Relaxed point defects in SrAu2In2 (P4/nmm)

Each is one defect in a periodic cell, named by the atoms that it adds and removes. Nearby atoms may have rearranged, and its site needn't be the most stable one. Unless it was free, the lattice is the bulk crystal's, which may come from another functional.

One Au vacancy (Au19In20Sr10), relaxed in r2SCAN:
49
Lattice="-4.7227 -9.4455 0 -9.4455 4.7227 0 4.7227 -4.7227 -11.2183" pbc="T T T"
Au -3.344 -5.939 -11.216
Au -1.104 -3.805 -11.176
Au -5.969 -3.441 -11.201
Au 1.053 -5.915 -11.148
In -5.946 -10.651 -10.116
In -5.801 -5.983 -10.068
In -1.156 -10.59 -9.854
In -6.025 -1.068 -9.824
In -1.151 -6.049 -9.573
Sr -3.564 -3.517 -8.553
Sr -8.238 -8.264 -8.497
Sr -3.581 -8.319 -8.473
Sr -8.18 -3.631 -8.503
Sr 1.152 -3.475 -8.479
Au -5.911 -5.945 -7.284
Au -1.173 -1.131 -7.322
Au -1.173 -10.648 -7.124
Au -5.872 -1.203 -7.108
Au -1.199 -5.89 -6.89
In -3.569 -10.606 -5.615
In -5.885 -8.269 -5.613
In -8.221 -5.935 -5.615
In -3.642 -5.906 -5.577
In -5.899 -3.593 -5.62
In -1.179 -3.406 -5.614
In -8.212 -1.19 -5.552
In -3.488 -1.166 -5.618
In -5.862 1.156 -5.587
In -1.181 -8.32 -5.525
Au -8.216 -8.279 -3.994
Au -3.565 -8.271 -3.989
Au -8.242 -3.578 -4.027
Au -3.549 -3.505 -4.043
Au -8.245 1.215 -4.046
Sr -10.553 -6.133 -2.774
Sr -1.201 -5.648 -2.843
Sr -5.907 -5.888 -2.653
Sr -5.913 -1.209 -2.702
Sr -1.156 -1.126 -2.651
In -12.21 -3.55 -1.294
In -3.695 -3.562 -1.282
In -8.907 -3.458 -1.311
In -8.245 1.206 -1.277
In -3.351 1.219 -1.209
Au -5.494 -8.202 -0.105
Au -6.218 -3.513 -0.076
Au -3.517 -6.002 -0.022
Au -8.223 -5.734 -0.022
Au -8.406 3.661 -0.042
